Relaxed structures from a DFT study of interstitial Ni in B4C (Cm)

They can include metastable forms and reference structures, such as a clean host or a free molecule. Learned potentials proposed many of the starting structures, and made any amorphous part.

A periodic cell (B96C24Ni, charge +2), relaxed in HSE06:
121
Lattice="-4.8622 0 8.8409 -8.7521 -5.594 -0.0004 8.7521 -5.594 0.0004" pbc="T T T"
B -4.388 -2.807 0
B 0.876 -9.763 0.515
B -3.503 -6.968 0.515
B 0.88 -7.046 0.512
B 5.21 -6.959 0.528
B -3.538 -4.249 0.525
B 0.895 -4.174 0.508
B 5.252 -4.242 0.514
B 0.898 -1.443 0.51
B -1.994 -9.302 1.333
B -1.995 -7.505 1.329
B -6.362 -6.505 1.338
B 2.378 -6.512 1.34
B -6.375 -4.702 1.339
B 2.39 -4.71 1.333
B -2.028 -3.762 1.303
B -2.03 -1.851 1.302
B -0.565 -10.282 1.428
B -4.942 -7.494 1.421
B 3.795 -7.495 1.44
B -0.564 -6.523 1.426
B -0.571 -4.728 1.404
B -4.956 -3.714 1.44
B 3.811 -3.717 1.423
B -0.569 -0.889 1.407
B 0.949 -9.768 2.268
B -7.756 -7.021 2.292
B -3.428 -6.981 2.259
B 0.95 -7.039 2.263
B 5.301 -6.973 2.286
B -3.448 -4.236 2.282
B 0.993 -4.193 2.29
B 5.326 -4.228 2.259
Ni -0.653 -2.803 2.412
B -2.549 -8.402 2.777
B -6.929 -5.587 2.791
B 1.823 -5.625 2.788
B -4.34 -8.402 2.888
B -8.719 -5.588 2.903
B 0.031 -5.627 2.897
B -4.37 -2.809 2.921
B -2.591 -2.807 2.881
C 1.084 -8.402 3.091
C -3.301 -5.615 3.088
C 5.451 -5.594 3.092
C 1.071 -2.816 3.126
B -0.263 -8.404 3.561
B -4.647 -5.602 3.557
B 4.104 -5.604 3.558
C -1.606 -8.402 4.069
C -5.983 -5.595 4.078
C 2.766 -5.611 4.077
C -1.527 -2.808 4.144
B -6.75 -8.397 4.398
C -5.047 -8.398 4.387
C -9.462 -5.582 4.384
B -2.443 -5.622 4.406
C -0.712 -5.628 4.378
B 6.312 -5.592 4.41
B -6.806 -2.808 4.415
C -5.082 -2.806 4.405
B 0.083 -2.855 4.465
B -1.563 -9.756 4.936
B -1.559 -7.049 4.932
B 2.817 -6.969 4.945
B -5.926 -6.947 4.929
B 2.824 -4.259 4.927
B -5.934 -4.238 4.944
B -1.58 -4.198 4.943
B -1.569 -1.418 4.945
B -8.837 -6.487 5.729
B -0.045 -6.516 5.748
B -0.093 -4.719 5.714
B -3.005 -10.289 5.847
B -4.439 -9.308 5.752
B -7.39 -7.497 5.814
B -4.437 -7.499 5.753
B 1.376 -7.495 5.845
B -3.003 -6.516 5.847
B -8.8 -4.693 5.753
B -3.016 -4.704 5.85
B -7.377 -3.711 5.847
B -4.434 -3.708 5.768
B 1.363 -3.696 5.811
B -4.432 -1.909 5.766
B -3.011 -0.913 5.851
B -1.483 -9.771 6.689
B -5.867 -6.967 6.689
B -1.476 -7.028 6.683
B 2.885 -6.981 6.693
B -5.867 -4.227 6.691
B -1.498 -4.189 6.693
B 2.883 -4.241 6.687
B -1.496 -1.423 6.692
B -5.015 -8.402 7.206
B -9.358 -5.602 7.21
B -0.601 -5.602 7.204
B -4.989 -2.807 7.213
B -6.808 -8.4 7.317
B -11.155 -5.6 7.322
B -2.403 -5.609 7.318
B -6.791 -2.808 7.323
C -1.36 -8.395 7.515
C -5.735 -5.606 7.51
C 3.018 -5.601 7.51
C -1.344 -2.807 7.495
B -2.711 -8.404 7.984
B -7.072 -5.584 8.014
B 1.682 -5.624 8.015
B -2.691 -2.805 7.972
C -4.058 -8.404 8.483
C -8.42 -5.601 8.501
C 0.332 -5.605 8.499
C -4.027 -2.807 8.495
C -7.516 -8.4 8.806
C -11.874 -5.599 8.812
B -4.844 -5.609 8.821
C -3.12 -5.61 8.809
C -7.529 -2.807 8.812
B -0.487 -2.809 8.829
B -4.845 -0.012 8.823

A periodic cell (B96C24Ni, charge +2, net moment 2 μB), relaxed in DD-RSH-CAM:
121
Lattice="-4.8622 0 8.8409 -8.7521 -5.594 -0.0004 8.7521 -5.594 0.0004" pbc="T T T"
B 0.866 -9.736 0.517
B 0.871 -7.044 0.513
B 5.243 -6.955 0.527
B -3.465 -6.937 0.514
B -3.506 -4.232 0.526
B 0.806 -4.203 0.48
B 5.292 -4.249 0.51
B 0.811 -1.389 0.48
B -1.981 -9.285 1.342
B -1.982 -7.498 1.342
B -6.367 -6.377 1.333
B 2.384 -4.81 1.332
B -2.01 -3.697 1.346
B -2.01 -1.897 1.345
B -0.575 -10.259 1.429
B -4.835 -7.452 1.44
B 3.809 -7.49 1.436
B -0.574 -6.522 1.427
B 2.373 -6.542 1.357
B -0.607 -4.708 1.426
B -6.38 -4.645 1.354
B -4.941 -3.696 1.438
B 3.921 -3.735 1.439
Ni 2.122 -2.798 1.379
B -0.606 -0.884 1.43
B 0.932 -9.744 2.279
B -7.88 -6.952 2.304
B -3.393 -6.954 2.291
B 0.933 -7.036 2.276
B 5.317 -6.966 2.28
B -3.433 -4.219 2.278
B 0.867 -4.233 2.304
B 5.361 -4.235 2.287
B -2.526 -8.391 2.802
B -6.943 -5.561 2.804
B 1.808 -5.623 2.804
B -2.56 -2.795 2.795
B -4.298 -8.393 2.934
B -8.758 -5.56 2.918
B -0.008 -5.629 2.916
B -4.354 -2.797 2.913
C 1.071 -8.389 3.105
C -3.293 -5.59 3.106
C 5.458 -5.597 3.108
C 1.083 -2.795 3.12
B -0.262 -8.39 3.609
B -4.637 -5.575 3.593
B 4.114 -5.61 3.594
B -0.283 -2.796 3.556
C -1.605 -8.39 4.098
C -5.989 -5.59 4.077
C 2.761 -5.595 4.077
C -1.609 -2.796 4.084
B -6.795 -8.391 4.443
C -5.064 -8.386 4.401
C -9.462 -5.583 4.404
B -2.427 -5.592 4.424
C -0.707 -5.598 4.405
B -6.803 -2.799 4.417
C -5.08 -2.795 4.396
B -2.429 -0.005 4.426
B 2.809 -6.954 4.943
B -5.934 -6.947 4.945
B -5.937 -4.233 4.943
B -1.556 -4.158 4.946
B 2.825 -4.238 4.941
B -1.551 -1.435 4.945
B -1.568 -9.75 4.953
B -1.559 -7.03 4.951
B -4.423 -9.291 5.764
B -4.427 -7.488 5.763
B 1.367 -7.484 5.85
B -8.799 -6.49 5.764
B -0.054 -6.493 5.771
B -8.81 -4.692 5.767
B -0.05 -4.695 5.764
B -4.433 -3.697 5.757
B -4.436 -1.894 5.754
B -3.006 -10.282 5.856
B -7.379 -7.482 5.854
B -3.002 -6.502 5.854
B -3.005 -4.682 5.854
B -7.381 -3.707 5.851
B 1.377 -3.708 5.855
B -3.002 -0.914 5.857
B -1.489 -9.759 6.697
B -5.863 -6.969 6.689
B -1.485 -7.021 6.695
B 2.881 -6.962 6.688
B -5.866 -4.223 6.688
B -1.486 -4.175 6.694
B 2.894 -4.219 6.686
B -1.48 -1.418 6.693
B -4.986 -8.39 7.206
B -9.367 -5.588 7.217
B -0.616 -5.594 7.218
B -5.011 -2.794 7.186
B -6.771 -8.394 7.323
B -11.162 -5.586 7.328
B -2.412 -5.605 7.326
B -6.798 -2.798 7.328
C -1.35 -8.39 7.521
C -5.732 -5.599 7.505
C 3.021 -5.588 7.507
C -1.323 -2.796 7.521
B -2.723 -2.796 7.785
B -2.699 -8.391 7.975
B -7.083 -5.578 7.964
B 1.67 -5.608 7.965
C -4.04 -8.39 8.494
C -8.413 -5.585 8.499
C 0.34 -5.601 8.499
C -4.028 -2.795 8.458
B -4.893 -11.158 8.832
B -9.181 -8.391 8.821
C -7.482 -8.387 8.811
C -11.896 -5.569 8.812
B -4.891 -5.625 8.828
C -3.143 -5.612 8.811
B -9.238 -2.798 8.839
C -7.512 -2.795 8.821

A periodic cell (B96C24Ni, charge +1, net moment 1 μB), relaxed in DD-RSH-CAM:
121
Lattice="-4.8622 0 8.8409 -8.7521 -5.594 -0.0004 8.7521 -5.594 0.0004" pbc="T T T"
B 0.868 -9.741 0.514
B 0.87 -7.041 0.513
B 5.245 -6.956 0.521
B -3.462 -6.943 0.51
B -3.506 -4.233 0.522
B 0.816 -4.188 0.495
B 5.291 -4.245 0.509
B 0.818 -1.405 0.498
B -1.978 -9.287 1.341
B -1.977 -7.498 1.34
B 2.372 -6.533 1.349
B -6.366 -6.402 1.328
B 2.389 -4.79 1.325
B -6.379 -4.658 1.345
B -2.008 -3.7 1.345
B -2.007 -1.898 1.341
B -0.569 -10.262 1.426
B 3.807 -7.487 1.427
B -4.838 -7.449 1.427
B -0.569 -6.516 1.426
B -0.595 -4.704 1.429
B -4.946 -3.696 1.431
B 3.915 -3.736 1.429
Ni 2.147 -2.798 1.427
B -0.596 -0.885 1.433
B 0.937 -9.748 2.273
B -3.394 -6.956 2.283
B 0.936 -7.032 2.272
B 5.316 -6.965 2.272
B -3.437 -4.219 2.273
B 0.88 -4.218 2.303
B 5.358 -4.23 2.281
B 0.881 -1.372 2.304
B -2.523 -8.39 2.799
B -6.941 -5.567 2.796
B 1.81 -5.618 2.796
B -2.568 -2.795 2.791
B -4.297 -8.39 2.921
B -8.749 -5.568 2.915
B 0.001 -5.617 2.914
B -4.36 -2.794 2.906
C 1.075 -8.39 3.098
C -3.293 -5.59 3.103
C 5.459 -5.595 3.104
C 1.04 -2.796 3.15
B -0.259 -8.39 3.598
B -4.639 -5.581 3.583
B 4.113 -5.605 3.584
B -0.308 -2.796 3.6
C -1.6 -8.39 4.095
C -5.989 -5.589 4.073
C 2.763 -5.595 4.073
C -1.643 -2.795 4.091
B -6.806 -8.391 4.44
C -5.069 -8.389 4.391
B 1.945 -8.392 4.415
C -9.463 -5.587 4.402
B -2.429 -5.591 4.425
C -0.709 -5.599 4.403
C -5.084 -2.797 4.392
B -2.43 -0.004 4.426
B -1.561 -7.029 4.949
B 2.811 -6.955 4.938
B -5.933 -6.949 4.938
B -5.94 -4.232 4.939
B 2.82 -4.236 4.937
B -1.563 -9.752 4.95
B -1.566 -4.155 4.951
B -1.565 -1.438 4.952
B -4.425 -9.293 5.755
B -4.424 -7.491 5.754
B 1.366 -7.48 5.845
B -8.806 -6.498 5.765
B -0.057 -6.493 5.765
B -8.808 -4.698 5.761
B -0.053 -4.693 5.764
B -7.387 -3.704 5.848
B -4.435 -3.698 5.757
B -4.434 -1.898 5.753
B -3.003 -10.278 5.853
B -7.375 -7.479 5.856
B -3.003 -6.5 5.853
B -3.006 -4.682 5.855
B 1.377 -3.704 5.858
B -3.007 -0.908 5.86
B -1.486 -9.763 6.695
B -5.856 -6.967 6.684
B -1.487 -7.017 6.695
B 2.882 -6.963 6.682
B -5.871 -4.221 6.684
B -1.487 -4.168 6.697
B 2.896 -4.219 6.683
B -1.487 -1.424 6.698
B -4.98 -8.39 7.199
B -9.366 -5.593 7.212
B -0.614 -5.591 7.213
B -5.014 -2.794 7.185
B -6.762 -8.39 7.321
B -11.163 -5.589 7.327
B -2.412 -5.597 7.326
B -6.797 -2.794 7.321
C -1.35 -8.39 7.516
C -5.729 -5.598 7.504
C 3.024 -5.588 7.505
C -1.336 -2.796 7.523
B -2.698 -8.39 7.976
B -7.078 -5.578 7.964
B 1.676 -5.609 7.964
B -2.689 -2.798 8.01
C -4.039 -8.39 8.49
C -8.41 -5.584 8.494
C 0.344 -5.601 8.494
C -4.072 -2.795 8.457
B -4.885 -11.169 8.831
B -9.171 -8.391 8.812
C -7.474 -8.389 8.806
C -11.897 -5.577 8.811
B -4.883 -5.614 8.829
C -3.143 -5.611 8.811
B -9.238 -2.798 8.834
C -7.514 -2.797 8.817

A periodic cell (B96C24Ni), relaxed in DD-RSH-CAM:
121
Lattice="-4.8622 0 8.8409 -8.7521 -5.594 -0.0004 8.7521 -5.594 0.0004" pbc="T T T"
B 0.865 -9.742 0.515
B 0.865 -7.039 0.516
B 5.245 -6.954 0.522
B -3.477 -6.948 0.512
B -3.507 -4.233 0.52
B 0.823 -4.176 0.498
B 5.276 -4.24 0.513
B 0.823 -1.417 0.499
B -1.983 -9.289 1.343
B -1.982 -7.496 1.34
B 2.371 -6.527 1.343
B -6.347 -6.41 1.33
B 2.406 -4.782 1.327
B -6.38 -4.665 1.341
B -2.006 -3.7 1.342
B -2.005 -1.899 1.339
B -0.573 -10.266 1.427
B 3.806 -7.487 1.43
B -4.876 -7.427 1.427
B -0.575 -6.511 1.43
B -0.59 -4.699 1.433
B 3.876 -3.758 1.429
B -4.947 -3.696 1.432
Ni 2.128 -2.799 1.375
B -0.591 -0.89 1.435
B 0.935 -9.749 2.268
B -7.853 -6.968 2.295
B -3.405 -6.961 2.28
B 0.934 -7.031 2.269
B 5.318 -6.966 2.272
B -3.435 -4.221 2.271
B 0.9 -4.217 2.295
B 5.346 -4.225 2.281
B -2.53 -8.39 2.794
B -6.949 -5.569 2.794
B 1.804 -5.617 2.794
B -2.562 -2.796 2.791
B -4.31 -8.389 2.912
B -8.746 -5.567 2.915
B 0.007 -5.617 2.915
B -4.356 -2.796 2.905
C 1.075 -8.39 3.096
C -3.291 -5.591 3.102
C 5.462 -5.596 3.103
C 1.075 -2.796 3.135
B -0.262 -8.391 3.589
B -4.644 -5.591 3.559
B 4.108 -5.594 3.559
B -0.279 -2.796 3.564
C -1.601 -8.39 4.092
C -5.987 -5.589 4.07
C 2.765 -5.595 4.069
C -1.615 -2.796 4.079
B -6.802 -8.392 4.439
C -5.068 -8.39 4.391
B 1.943 -8.39 4.413
C -9.461 -5.586 4.4
B -2.431 -5.589 4.427
C -0.71 -5.601 4.399
C -5.083 -2.796 4.388
B -2.43 -0.006 4.427
B -1.563 -9.752 4.948
B -5.932 -6.951 4.937
B -1.563 -7.029 4.949
B 2.814 -6.954 4.937
B -5.938 -4.231 4.936
B 2.82 -4.237 4.939
B -1.561 -4.153 4.95
B -1.56 -1.44 4.951
B -3.002 -10.28 5.85
B -4.426 -9.294 5.757
B -4.424 -7.492 5.753
B 1.366 -7.478 5.843
B -8.81 -6.498 5.768
B -0.059 -6.493 5.762
B -8.81 -4.698 5.759
B -0.057 -4.694 5.765
B -7.387 -3.704 5.844
B -4.433 -3.696 5.757
B -4.432 -1.901 5.755
B -7.375 -7.479 5.855
B -3.004 -6.498 5.853
B -3.004 -4.677 5.854
B 1.376 -3.704 5.858
B -3.005 -0.912 5.857
B -1.488 -9.765 6.694
B -5.857 -6.966 6.684
B -1.489 -7.015 6.694
B 2.883 -6.966 6.681
B -5.87 -4.219 6.681
B -1.489 -4.154 6.704
B 2.894 -4.219 6.685
B -1.49 -1.437 6.704
B -4.98 -8.389 7.2
B -9.368 -5.596 7.211
B -0.615 -5.589 7.211
B -5.006 -2.795 7.187
B -6.765 -8.389 7.324
B -11.165 -5.593 7.322
B -2.413 -5.591 7.323
B -6.793 -2.795 7.314
C -1.352 -8.39 7.516
C -5.73 -5.596 7.506
C 3.022 -5.589 7.506
C -1.353 -2.796 7.534
B -2.699 -8.389 7.983
B -7.078 -5.584 7.971
B 1.675 -5.604 7.972
B -2.639 -2.796 8.236
C -4.086 -2.795 8.45
C -4.041 -8.389 8.491
C -8.411 -5.587 8.494
C 0.342 -5.6 8.495
B -4.877 -11.172 8.831
B -9.174 -8.392 8.81
C -7.472 -8.391 8.812
B -0.486 -8.391 8.837
C -11.903 -5.577 8.805
B -4.877 -5.61 8.831
C -3.15 -5.611 8.805
C -7.513 -2.796 8.812

A periodic cell (B96C24Ni, charge -1, net moment 1 μB), relaxed in DD-RSH-CAM:
121
Lattice="-4.8622 0 8.8409 -8.7521 -5.594 -0.0004 8.7521 -5.594 0.0004" pbc="T T T"
B 0.87 -9.745 0.511
B 0.87 -7.04 0.511
B 5.243 -6.954 0.519
B -3.48 -6.948 0.511
B -3.507 -4.231 0.519
B 0.82 -4.161 0.5
B 5.272 -4.237 0.513
B 0.821 -1.439 0.505
B -1.977 -9.287 1.346
B -1.973 -7.499 1.34
B 2.371 -6.52 1.34
B -6.344 -6.415 1.315
B 2.408 -4.769 1.32
B -6.38 -4.672 1.341
B -2.006 -3.698 1.344
B -2.006 -1.899 1.337
B -0.57 -10.268 1.433
B 3.802 -7.486 1.425
B -4.871 -7.42 1.422
B -0.571 -6.513 1.43
B -0.589 -4.699 1.434
B 3.874 -3.755 1.427
B -4.951 -3.697 1.431
Ni 2.133 -2.788 1.417
B -0.593 -0.892 1.436
B -3.397 -9.815 2.278
B 0.938 -9.751 2.265
B -3.398 -6.959 2.277
B 0.939 -7.03 2.264
B 5.316 -6.966 2.27
B -3.436 -4.218 2.27
B 0.896 -4.207 2.304
B 0.885 -1.393 2.313
B -2.528 -8.389 2.792
B -6.95 -5.577 2.786
B 1.803 -5.615 2.789
B -2.565 -2.793 2.791
B -4.314 -8.389 2.914
B -8.749 -5.574 2.913
B 0.008 -5.615 2.913
B -4.359 -2.794 2.898
C 1.082 -8.388 3.089
C -3.289 -5.588 3.104
C 5.459 -5.594 3.103
C 1.077 -2.805 3.159
B -0.267 -8.391 3.546
B -4.648 -5.6 3.544
B 4.104 -5.589 3.555
B -0.265 -2.787 3.642
C -1.595 -8.388 4.086
C -5.989 -5.595 4.065
C 2.763 -5.595 4.067
C -1.636 -2.794 4.081
B -6.803 -8.394 4.45
C -5.049 -8.391 4.397
B 1.939 -8.392 4.41
C -9.466 -5.587 4.395
B -2.433 -5.585 4.431
C -0.711 -5.599 4.398
C -5.086 -2.797 4.384
B -2.435 -0.007 4.43
B -1.561 -9.751 4.941
B -5.932 -6.957 4.936
B -1.557 -7.027 4.945
B 2.812 -6.954 4.933
B -5.94 -4.235 4.93
B 2.816 -4.231 4.937
B -1.57 -4.14 4.955
B -1.569 -1.447 4.956
B -4.422 -9.294 5.761
B -4.414 -7.497 5.76
B 1.364 -7.476 5.839
B -8.814 -6.507 5.765
B -0.057 -6.483 5.758
B -8.811 -4.703 5.751
B -0.061 -4.68 5.76
B -7.391 -3.705 5.84
B -4.435 -3.698 5.753
B -4.433 -1.902 5.751
B -3 -10.274 5.852
B -7.374 -7.481 5.859
B -2.999 -6.503 5.858
B -3.006 -4.682 5.857
B 1.373 -3.7 5.861
B -3.007 -0.909 5.861
B -1.485 -9.761 6.687
B -5.846 -6.968 6.686
B -1.482 -7.015 6.69
B 2.882 -6.966 6.677
B -5.874 -4.219 6.675
B 2.902 -4.22 6.686
B -1.496 -4.149 6.708
B -1.497 -1.441 6.709
B -4.979 -8.392 7.202
B -9.366 -5.597 7.205
B -0.611 -5.586 7.206
B -5.011 -2.796 7.18
B -6.771 -8.39 7.322
B -11.162 -5.59 7.323
B -2.408 -5.591 7.322
B -6.795 -2.795 7.309
C -1.344 -8.388 7.51
C -5.729 -5.594 7.506
C 3.029 -5.591 7.509
C -1.371 -2.793 7.545
B -2.707 -8.393 7.941
B -7.075 -5.588 7.97
B 1.684 -5.606 7.985
B -2.643 -2.805 8.303
C -4.105 -2.8 8.439
C -4.037 -8.393 8.49
C -8.409 -5.584 8.491
C 0.345 -5.599 8.493
B -9.169 -8.388 8.804
C -7.469 -8.387 8.807
B -0.492 -8.392 8.834
C -11.895 -5.576 8.803
B -4.875 -5.606 8.834
C -3.148 -5.611 8.803
B 3.88 -5.585 8.837
C -7.513 -2.799 8.811

A periodic cell (B96C24Ni, charge -2), relaxed in DD-RSH-CAM:
121
Lattice="-4.8622 0 8.8409 -8.7521 -5.594 -0.0004 8.7521 -5.594 0.0004" pbc="T T T"
B -4.351 -8.371 0.005
B -8.741 -5.597 0.016
C -7.019 -5.594 0.005
B 0.952 -7.043 0.442
B 0.874 -9.752 0.542
B -3.478 -6.944 0.534
B 5.264 -6.939 0.497
B -3.5 -4.218 0.514
B 5.269 -4.225 0.505
B 0.913 -4.145 0.508
B 0.872 -1.446 0.553
B -1.982 -9.296 1.345
B -1.957 -7.503 1.341
B -0.48 -6.54 1.338
B 2.44 -6.487 1.274
B -0.519 -4.688 1.323
B 2.42 -4.683 1.308
B -1.978 -3.665 1.282
B -1.989 -1.88 1.337
B -0.566 -10.281 1.441
B -4.934 -7.481 1.437
B 3.833 -7.47 1.396
B -6.386 -6.509 1.382
B -6.392 -4.695 1.367
B -4.957 -3.69 1.413
B 3.833 -3.697 1.415
B -0.567 -0.908 1.445
B 1.065 -7.077 2.16
B 0.912 -9.743 2.315
B -3.42 -6.983 2.274
B 5.323 -6.95 2.256
B -3.454 -4.195 2.252
B 0.999 -4.176 2.265
B 5.335 -4.217 2.262
B 0.903 -1.47 2.333
B 1.889 -5.609 2.729
B -2.532 -8.405 2.81
B 0.168 -5.734 2.815
B -6.955 -5.598 2.808
B -2.554 -2.756 2.8
B -4.339 -8.391 2.898
B -8.744 -5.596 2.924
B -4.358 -2.78 2.886
C 0.999 -8.363 3.089
C -3.34 -5.613 3.081
C 5.459 -5.587 3.096
Ni -1.468 -4.702 3.072
C 0.994 -2.849 3.16
B -4.663 -5.575 3.582
B 4.121 -5.579 3.583
B -0.341 -7.88 3.685
B -0.319 -3.255 3.856
C -1.657 -8.482 4.121
C -0.46 -6.349 4.122
C -5.997 -5.576 4.094
C 2.778 -5.586 4.074
C -1.666 -2.686 4.124
B -2.442 -11.182 4.442
B -6.805 -8.388 4.412
C -5.071 -8.38 4.391
B 1.906 -8.365 4.391
C -9.456 -5.583 4.415
C -5.087 -2.778 4.383
B -2.459 -5.626 4.461
B -1.568 -9.778 4.937
B -1.662 -7.125 4.936
B 2.816 -6.951 4.937
B -5.925 -6.947 4.944
B -5.948 -4.203 4.934
B 2.812 -4.22 4.945
B -1.589 -4.005 5.018
B -1.561 -1.387 4.953
B -0.006 -6.411 5.691
B -4.425 -9.282 5.759
B -4.419 -7.483 5.77
B -8.802 -6.477 5.773
B -8.809 -4.683 5.765
B -0.079 -4.497 5.775
B -7.388 -3.682 5.846
B -4.434 -3.681 5.756
B -4.425 -1.888 5.763
B -3.002 -10.273 5.868
B -7.36 -7.456 5.857
B 1.377 -7.462 5.87
B -3.002 -6.483 5.887
B -2.999 -4.648 5.864
B 1.392 -3.65 5.894
B -3 -0.889 5.878
B -5.849 -9.802 6.696
B -1.481 -9.749 6.695
B -10.235 -6.986 6.707
B -5.847 -6.956 6.687
B -1.459 -6.991 6.666
B 2.899 -6.957 6.689
B -5.863 -4.202 6.678
B -1.502 -4.104 6.732
B -0.579 -5.532 7.139
B -4.971 -8.386 7.206
B -9.359 -5.575 7.22
B -4.986 -2.788 7.209
B -6.756 -8.368 7.337
B -2.381 -5.56 7.308
B -6.777 -2.786 7.317
B -11.16 -5.578 7.351
C -1.315 -8.361 7.502
C -5.709 -5.58 7.49
C 3.044 -5.586 7.522
C -1.348 -2.734 7.563
B -2.667 -8.397 7.935
B -7.048 -5.576 7.986
B 1.688 -5.584 7.96
B -2.691 -2.779 8.004
C -3.998 -8.423 8.464
C -8.39 -5.582 8.501
C 0.348 -5.581 8.464
C -4.036 -2.783 8.492
C -7.488 -8.38 8.82
B -0.471 -8.377 8.821
B -4.814 -5.603 8.786
C -3.083 -5.58 8.774
C -7.5 -2.775 8.8

A periodic cell (B96C24Ni, charge -3, net moment 1 μB), relaxed in DD-RSH-CAM:
121
Lattice="-4.8622 0 8.8409 -8.7521 -5.594 -0.0004 8.7521 -5.594 0.0004" pbc="T T T"
B -8.736 -5.597 0.018
C -7.01 -5.604 0.004
B 0.96 -7.049 0.434
B 0.897 -9.761 0.537
B -3.473 -6.955 0.514
B 5.27 -6.932 0.487
B -3.493 -4.209 0.501
B 0.911 -4.15 0.524
B 5.277 -4.231 0.491
B 0.884 -1.448 0.56
B -1.971 -9.302 1.337
B -1.952 -7.513 1.326
B -0.471 -6.551 1.343
B 2.456 -6.487 1.255
B -0.513 -4.699 1.345
B 2.433 -4.684 1.297
B -1.978 -3.667 1.302
B -1.981 -1.879 1.334
B -0.547 -10.283 1.439
B -4.927 -7.493 1.422
B 3.841 -7.466 1.381
B -6.37 -6.524 1.39
B -6.367 -4.713 1.362
B -4.956 -3.678 1.397
B 3.842 -3.7 1.402
B -0.557 -0.906 1.447
B 1.099 -7.107 2.146
B -3.418 -6.986 2.238
B 5.325 -6.951 2.249
B -3.467 -4.189 2.228
B 0.95 -9.768 2.307
B 1.01 -4.192 2.28
B 5.341 -4.212 2.253
B 0.905 -1.48 2.346
B 1.932 -5.617 2.712
B -2.515 -8.399 2.794
B 0.245 -5.784 2.835
B -6.902 -5.611 2.825
B -2.55 -2.755 2.793
B -4.332 -8.385 2.886
B -8.721 -5.596 2.925
C -3.406 -5.602 2.947
B -4.361 -2.78 2.882
C 1.04 -8.401 3.068
C 5.465 -5.584 3.087
Ni -1.468 -4.965 3.157
C 0.965 -2.871 3.182
B 4.134 -5.576 3.589
B -0.272 -7.905 3.705
B -4.509 -5.508 3.843
B -0.341 -3.307 3.93
C -1.65 -8.441 4.11
C -0.335 -6.426 4.13
C -5.955 -5.561 4.122
C 2.793 -5.586 4.077
C -1.697 -2.69 4.122
B -2.436 -11.169 4.436
B -6.813 -8.384 4.417
C -5.078 -8.377 4.389
B 1.913 -8.363 4.398
C -9.455 -5.568 4.409
C -5.095 -2.772 4.399
B -2.802 -5.521 4.512
B -1.695 -6.994 4.833
B -1.583 -9.741 4.934
B 2.822 -6.949 4.945
B 2.804 -4.217 4.943
B -1.566 -1.384 4.942
B -5.929 -6.931 4.951
B -5.971 -4.199 4.96
B -1.691 -4.037 4.986
B 0.04 -6.375 5.681
B -4.439 -9.288 5.755
B -4.429 -7.503 5.778
B -8.806 -6.465 5.765
B -8.819 -4.666 5.76
B -0.094 -4.505 5.755
B -4.474 -3.652 5.813
B -4.427 -1.879 5.781
B -3.008 -10.266 5.865
B -7.36 -7.446 5.86
B 1.388 -7.432 5.903
B -3.022 -6.506 5.886
B -3.109 -4.625 5.912
B -7.401 -3.657 5.859
B 1.372 -3.639 5.896
B -3 -0.882 5.877
B -1.465 -6.972 6.62
B -1.487 -9.737 6.689
B -10.235 -6.98 6.699
B -5.849 -6.955 6.693
B 2.906 -6.947 6.703
B -5.886 -4.188 6.702
B 2.891 -4.211 6.696
B -1.502 -4.106 6.708
B -0.612 -5.537 7.129
B -4.98 -8.394 7.21
B -9.364 -5.566 7.211
B -4.997 -2.771 7.235
B -6.759 -8.37 7.337
B -11.158 -5.576 7.348
B -2.413 -5.536 7.297
B -6.774 -2.77 7.334
C -1.303 -8.342 7.483
C -5.711 -5.579 7.507
C 3.042 -5.578 7.532
C -1.348 -2.732 7.545
B -2.661 -8.372 7.89
B 1.663 -5.607 7.895
B -7.055 -5.581 7.984
B -2.691 -2.801 7.988
C 0.338 -5.579 8.446
C -3.985 -8.43 8.453
C -8.397 -5.58 8.491
C -4.031 -2.789 8.508
B -9.212 -8.379 8.831
C -7.484 -8.391 8.808
B -0.467 -8.368 8.806
B -4.81 -5.606 8.798
C -3.083 -5.576 8.77
C -7.495 -2.764 8.805
